Relaxed structures: FeZnPb2O6

A uniaxial stress strained FeZnPb2O6 along [0001]. Positive strain is tensile. The atoms and the rest of the lattice relaxed, so that the only stress is the imposed one.

FeZnPb2O6 (R3), -1.5% uniaxial strain along [0001], spin-polarized, relaxed in r2SCAN (VASP):
{"group": "R3", "cell": {"a": 5.499, "c": 14.268}, "sites": [["Fe", "3a", 0, 0, 0.7187], ["O", "9b", 0.0251, 0.7292, 0.621], ["O", "9b", 0.0337, 0.3443, 0.7781], ["Pb", "3a", 0, 0, 0.232], ["Pb", "3a", 0, 0, 0.5034], ["Zn", "3a", 0, 0, 0.008]]}

FeZnPb2O6 (R3), -1.5% uniaxial strain along [0001], spin-polarized, relaxed in PBEsol (GPAW):
{"group": "R3", "cell": {"a": 5.477, "c": 14.21}, "sites": [["Fe", "3a", 0, 0, 0.2811], ["O", "9b", 0.0128, 0.3729, 0.5545], ["O", "9b", 0.0565, 0.6855, 0.0453], ["Pb", "3a", 0, 0, 0.4972], ["Pb", "3a", 0, 0, 0.7703], ["Zn", "3a", 0, 0, 0.9926]]}

FeZnPb2O6 (R3), +1.5% uniaxial strain along [0001], spin-polarized, relaxed in r2SCAN (VASP):
{"group": "R3", "cell": {"a": 5.455, "c": 14.702}, "sites": [["Fe", "3a", 0, 0, 0.717], ["O", "9b", 0.0254, 0.7287, 0.6211], ["O", "9b", 0.0327, 0.3428, 0.7775], ["Pb", "3a", 0, 0, 0.231], ["Pb", "3a", 0, 0, 0.5049], ["Zn", "3a", 0, 0, 0.0106]]}

FeZnPb2O6 (R3), +1.5% uniaxial strain along [0001], spin-polarized, relaxed in PBEsol (GPAW):
{"group": "R3", "cell": {"a": 5.432, "c": 14.643}, "sites": [["Fe", "3a", 0, 0, 0.2833], ["O", "9b", 0.0107, 0.3713, 0.5552], ["O", "9b", 0.0571, 0.6867, 0.0451], ["Pb", "3a", 0, 0, 0.4957], ["Pb", "3a", 0, 0, 0.7712], ["Zn", "3a", 0, 0, 0.9894]]}

FeZnPb2O6 (R3), +3% uniaxial strain along [0001], spin-polarized, relaxed in r2SCAN (VASP):
{"group": "R3", "cell": {"a": 5.425, "c": 14.92}, "sites": [["Fe", "3a", 0, 0, 0.2928], ["O", "9b", 0.0596, 0.3543, 0.8947], ["O", "9b", 0.0808, 0.7038, 0.0389], ["Pb", "3a", 0, 0, 0.5036], ["Pb", "3a", 0, 0, 0.7624], ["Zn", "3a", 0, 0, 0.9811]]}

FeZnPb2O6 (R3), +3% uniaxial strain along [0001], spin-polarized, relaxed in PBEsol (GPAW) (doubtful):
{"group": "R3", "cell": {"a": 5.41, "c": 14.859}, "sites": [["Fe", "3a", 0, 0, 0.7155], ["O", "9b", 0.0204, 0.7239, 0.6218], ["O", "9b", 0.0376, 0.3424, 0.7777], ["Pb", "3a", 0, 0, 0.2286], ["Pb", "3a", 0, 0, 0.5047], ["Zn", "3a", 0, 0, 0.0121]]}

FeZnPb2O6 (R3), +3% uniaxial strain along [0001], other dimensions held, spin-polarized, relaxed in r2SCAN (VASP):
{"group": "R3", "cell": {"a": 5.477, "c": 14.92}, "sites": [["Fe", "3a", 0, 0, 0.7164], ["O", "9b", 0.0253, 0.7289, 0.6212], ["O", "9b", 0.0306, 0.3411, 0.7772], ["Pb", "3a", 0, 0, 0.2307], ["Pb", "3a", 0, 0, 0.5055], ["Zn", "3a", 0, 0, 0.0115]]}

FeZnPb2O6 (R3), +3% uniaxial strain along [0001], other dimensions held, spin-polarized, relaxed in PBEsol (GPAW):
{"group": "R3", "cell": {"a": 5.455, "c": 14.859}, "sites": [["Fe", "3a", 0, 0, 0.716], ["O", "9b", 0.0203, 0.7248, 0.6219], ["O", "9b", 0.0354, 0.3418, 0.7776], ["Pb", "3a", 0, 0, 0.2285], ["Pb", "3a", 0, 0, 0.5051], ["Zn", "3a", 0, 0, 0.0113]]}
